Relaxed structures from a DFT study of the fcc Ir(111) / fcc Al(111) junction

They can include metastable forms and reference structures, such as a clean host or a free molecule. Learned potentials proposed many of the starting structures, and made any amorphous part.

The stack (Al20Ir20), relaxed in r2SCAN under constraints:
40
Lattice="5.5435 0 0 -2.7717 4.8008 0 0 0 34" pbc="T T F"
Ir 0 1.6 6.5
Ir 2.772 1.6 6.5
Ir -1.386 4.001 6.5
Ir 1.386 4.001 6.5
Ir 1.386 0.8 8.698
Ir 4.158 0.8 8.698
Ir 0 3.201 8.698
Ir 2.772 3.201 8.698
Ir 2.771 0 10.872
Ir 5.543 0 10.872
Ir 1.385 2.4 10.872
Ir 4.157 2.4 10.872
Ir -0.002 1.601 13.062
Ir 2.77 1.601 13.062
Ir -1.388 4.001 13.062
Ir 1.384 4.001 13.062
Ir 1.383 0.796 15.313
Ir 4.154 0.796 15.313
Ir -0.003 3.196 15.313
Ir 2.768 3.196 15.313
Al -0.002 1.594 17.3
Al 2.769 1.594 17.3
Al -1.388 3.994 17.3
Al 1.383 3.994 17.3
Al 1.383 2.383 19.622
Al 4.155 2.383 19.622
Al -0.003 4.784 19.622
Al 2.769 4.784 19.622
Al 1.381 0.761 21.979
Al 4.152 0.761 21.979
Al -0.005 3.161 21.979
Al 2.767 3.161 21.979
Al -0.007 1.536 24.339
Al 2.765 1.536 24.339
Al -1.392 3.937 24.339
Al 1.379 3.937 24.339
Al 1.379 2.336 26.679
Al 4.151 2.336 26.679
Al -0.007 4.737 26.679
Al 2.765 4.737 26.679

The stack (Al20Ir20), relaxed in r2SCAN under constraints:
40
Lattice="5.5435 0 0 -2.7717 4.8008 0 0 0 34" pbc="T T F"
Ir 0 1.6 6.5
Ir 2.772 1.6 6.5
Ir -1.386 4.001 6.5
Ir 1.386 4.001 6.5
Ir 1.386 0.8 8.698
Ir 4.158 0.8 8.698
Ir 0 3.201 8.698
Ir 2.772 3.201 8.698
Ir 1.385 2.4 10.863
Ir 4.157 2.4 10.863
Ir -0.001 4.8 10.863
Ir 2.771 4.8 10.863
Ir -0.003 1.6 13.059
Ir 2.769 1.6 13.059
Ir -1.389 4.001 13.059
Ir 1.383 4.001 13.059
Ir 2.769 0.003 15.327
Ir 5.541 0.003 15.327
Ir 1.383 2.403 15.327
Ir 4.155 2.403 15.327
Al -0.004 1.605 17.305
Al 2.768 1.605 17.305
Al -1.389 4.006 17.305
Al 1.382 4.006 17.305
Al 1.383 0.815 19.627
Al 4.155 0.815 19.627
Al -0.003 3.216 19.627
Al 2.769 3.216 19.627
Al 0.001 0.038 21.984
Al 2.773 0.038 21.984
Al -1.385 2.438 21.984
Al 1.387 2.438 21.984
Al 0.003 1.663 24.343
Al 2.775 1.663 24.343
Al -1.382 4.063 24.343
Al 1.389 4.063 24.343
Al 1.389 0.863 26.683
Al 4.161 0.863 26.683
Al 0.003 3.263 26.683
Al 2.775 3.263 26.683

The stack (Al20Ir20), relaxed in r2SCAN under constraints:
40
Lattice="5.5435 0 0 -2.7717 4.8008 0 0 0 34" pbc="T T F"
Ir 0 1.6 6.5
Ir 2.772 1.6 6.5
Ir -1.386 4.001 6.5
Ir 1.386 4.001 6.5
Ir 1.386 0.8 8.698
Ir 4.158 0.8 8.698
Ir 0 3.201 8.698
Ir 2.772 3.201 8.698
Ir 1.385 2.4 10.872
Ir 4.157 2.4 10.872
Ir -0.001 4.8 10.872
Ir 2.771 4.8 10.872
Ir -0.002 1.6 13.06
Ir 2.77 1.6 13.06
Ir -1.388 4.001 13.06
Ir 1.384 4.001 13.06
Ir 1.382 0.795 15.318
Ir 4.154 0.795 15.318
Ir -0.004 3.196 15.318
Ir 2.768 3.196 15.318
Al 1.381 2.398 17.317
Al 4.153 2.398 17.317
Al -0.005 4.798 17.317
Al 2.767 4.798 17.317
Al -0.005 1.607 19.637
Al 2.767 1.607 19.637
Al -1.391 4.008 19.637
Al 1.381 4.008 19.637
Al 1.381 0.828 21.992
Al 4.153 0.828 21.992
Al -0.005 3.228 21.992
Al 2.767 3.228 21.992
Al -0.003 0.052 24.351
Al 2.769 0.052 24.351
Al -1.389 2.453 24.351
Al 1.383 2.453 24.351
Al -0.003 1.653 26.692
Al 2.769 1.653 26.692
Al -1.389 4.053 26.692
Al 1.383 4.053 26.692

The stack (Al20Ir20), relaxed in r2SCAN under constraints:
40
Lattice="5.5435 0 0 -2.7717 4.8008 0 0 0 34" pbc="T T F"
Ir 0 1.6 6.5
Ir 2.772 1.6 6.5
Ir -1.386 4.001 6.5
Ir 1.386 4.001 6.5
Ir 1.386 0.8 8.698
Ir 4.158 0.8 8.698
Ir 0 3.201 8.698
Ir 2.772 3.201 8.698
Ir 2.771 0 10.871
Ir 5.543 0 10.871
Ir 1.385 2.4 10.871
Ir 4.157 2.4 10.871
Ir -0.002 1.6 13.063
Ir 2.769 1.6 13.063
Ir -1.388 4 13.063
Ir 1.384 4 13.063
Ir 1.382 0.795 15.311
Ir 4.154 0.795 15.311
Ir -0.003 3.196 15.311
Ir 2.768 3.196 15.311
Al -0.004 1.596 17.299
Al 2.768 1.596 17.299
Al -1.39 3.996 17.299
Al 1.382 3.996 17.299
Al 1.375 2.396 19.632
Al 4.147 2.396 19.632
Al -0.011 4.796 19.632
Al 2.761 4.796 19.632
Al -0.011 1.615 22.003
Al 2.761 1.615 22.003
Al -1.396 4.015 22.003
Al 1.375 4.015 22.003
Al 1.378 0.829 24.354
Al 4.149 0.829 24.354
Al -0.008 3.229 24.354
Al 2.764 3.229 24.354
Al -0.008 0.029 26.694
Al 2.764 0.029 26.694
Al -1.394 2.429 26.694
Al 1.378 2.429 26.694

The stack (Al20Ir20), relaxed in r2SCAN under constraints:
40
Lattice="5.5435 0 0 -2.7717 4.8008 0 0 0 34" pbc="T T F"
Ir 0 1.6 6.5
Ir 2.772 1.6 6.5
Ir -1.386 4.001 6.5
Ir 1.386 4.001 6.5
Ir 1.386 0.8 8.698
Ir 4.158 0.8 8.698
Ir 0 3.201 8.698
Ir 2.772 3.201 8.698
Ir 1.385 2.399 10.863
Ir 4.157 2.399 10.863
Ir -0.001 4.8 10.863
Ir 2.771 4.8 10.863
Ir -0.001 1.599 13.059
Ir 2.77 1.599 13.059
Ir -1.387 4 13.059
Ir 1.385 4 13.059
Ir -0.001 0.002 15.326
Ir 2.771 0.002 15.326
Ir -1.386 2.403 15.326
Ir 1.385 2.403 15.326
Al -0.001 1.602 17.303
Al 2.771 1.602 17.303
Al -1.387 4.003 17.303
Al 1.385 4.003 17.303
Al 1.391 0.802 19.636
Al 4.163 0.802 19.636
Al 0.005 3.203 19.636
Al 2.777 3.203 19.636
Al 0.005 1.584 22.007
Al 2.777 1.584 22.007
Al -1.381 3.984 22.007
Al 1.391 3.984 22.007
Al 1.388 2.369 24.358
Al 4.159 2.369 24.358
Al 0.002 4.769 24.358
Al 2.773 4.769 24.358
Al 1.388 0.768 26.698
Al 4.159 0.768 26.698
Al 0.002 3.169 26.698
Al 2.773 3.169 26.698

The stack (Al20Ir20), relaxed in r2SCAN under constraints:
40
Lattice="5.5435 0 0 -2.7717 4.8008 0 0 0 34" pbc="T T F"
Ir 0 1.6 6.5
Ir 2.772 1.6 6.5
Ir -1.386 4.001 6.5
Ir 1.386 4.001 6.5
Ir 1.386 0.8 8.698
Ir 4.158 0.8 8.698
Ir 0 3.201 8.698
Ir 2.772 3.201 8.698
Ir 1.385 2.4 10.871
Ir 4.157 2.4 10.871
Ir -0.001 4.8 10.871
Ir 2.771 4.8 10.871
Ir -0.002 1.6 13.06
Ir 2.77 1.6 13.06
Ir -1.388 4 13.06
Ir 1.384 4 13.06
Ir 1.382 0.796 15.316
Ir 4.154 0.796 15.316
Ir -0.004 3.196 15.316
Ir 2.768 3.196 15.316
Al 1.383 2.396 17.315
Al 4.154 2.396 17.315
Al -0.003 4.796 17.315
Al 2.769 4.796 17.315
Al 0.004 1.595 19.645
Al 2.776 1.595 19.645
Al -1.382 3.996 19.645
Al 1.39 3.996 19.645
Al 1.39 2.376 22.014
Al 4.161 2.376 22.014
Al 0.004 4.777 22.014
Al 2.775 4.777 22.014
Al 1.386 0.759 24.365
Al 4.158 0.759 24.365
Al 0 3.16 24.365
Al 2.772 3.16 24.365
Al 0 1.56 26.705
Al 2.772 1.56 26.705
Al -1.385 3.96 26.705
Al 1.386 3.96 26.705

One of the parted halves (Ir20), relaxed in r2SCAN with the first 8 atoms held:
20
Lattice="5.5435 0 0 -2.7717 4.8008 0 0 0 34" pbc="T T F"
Ir 0 1.6 6.5
Ir 2.772 1.6 6.5
Ir -1.386 4.001 6.5
Ir 1.386 4.001 6.5
Ir 1.386 0.8 8.698
Ir 4.158 0.8 8.698
Ir 0 3.201 8.698
Ir 2.772 3.201 8.698
Ir 0 0.002 10.884
Ir 2.771 0.002 10.883
Ir -1.386 2.402 10.883
Ir 1.386 2.403 10.883
Ir -0.001 1.604 13.081
Ir 2.77 1.604 13.081
Ir -1.387 4.004 13.081
Ir 1.385 4.004 13.081
Ir 1.389 0.804 15.223
Ir 4.161 0.803 15.223
Ir 0.002 3.204 15.223
Ir 2.774 3.204 15.223

One of the parted halves (Al20), relaxed in r2SCAN with the first 8 atoms held:
20
Lattice="5.5435 0 0 -2.7717 4.8008 0 0 0 34" pbc="T T F"
Al -0.007 1.536 24.339
Al 2.765 1.536 24.339
Al -1.392 3.937 24.339
Al 1.379 3.937 24.339
Al 1.379 2.336 26.679
Al 4.151 2.336 26.679
Al -0.007 4.737 26.679
Al 2.765 4.737 26.679
Al -0.028 1.529 17.256
Al 2.744 1.53 17.256
Al -1.413 3.93 17.256
Al 1.358 3.93 17.256
Al 1.363 2.334 19.624
Al 4.135 2.333 19.624
Al -0.022 4.734 19.625
Al 2.75 4.734 19.626
Al 1.371 0.734 21.982
Al 4.144 0.735 21.982
Al -0.015 3.135 21.981
Al 2.758 3.135 21.982
